Relaxed structures: SrTiO3

In SrTiO3, every Ti atom was replaced by Zr, Sn or Hf. Each began in the structure of SrTiO3, and the atoms and the lattice relaxed within its symmetry.

SrSnO3 (R-3c), relaxed in PBEsol:
{"group": "R-3c", "cell": {"a": 5.754, "c": 13.853}, "sites": [["O", "18e", 0, 0.4325, 0.75], ["Sn", "6b", 0, 0, 0], ["Sr", "6a", 0, 0, 0.25]]}

SrHfO3 (R-3c), relaxed in PBEsol:
{"group": "R-3c", "cell": {"a": 5.779, "c": 14.04}, "sites": [["Hf", "6b", 0, 0, 0], ["O", "18e", 0, 0.4336, 0.75], ["Sr", "6a", 0, 0, 0.25]]}

SrHfO3 (R3c), held on the lattice of SrTiO3, relaxed in PBEsol:
{"group": "R3c", "cell": {"a": 5.507, "c": 13.464}, "sites": [["Hf", "6a", 0, 0, 0.2923], ["O", "18b", 0.0904, 0.3334, 0.3756], ["Sr", "6a", 0, 0, 0.0424]]}

SrHfO3 (started in R3c), held on the lattice of SrTiO3, relaxed in r2SCAN:
{"group": "R-3c", "cell": {"a": 5.529, "c": 13.545}, "sites": [["Hf", "6b", 0, 0, 0], ["O", "18e", 0, 0.4271, 0.75], ["Sr", "6a", 0, 0, 0.25]]}
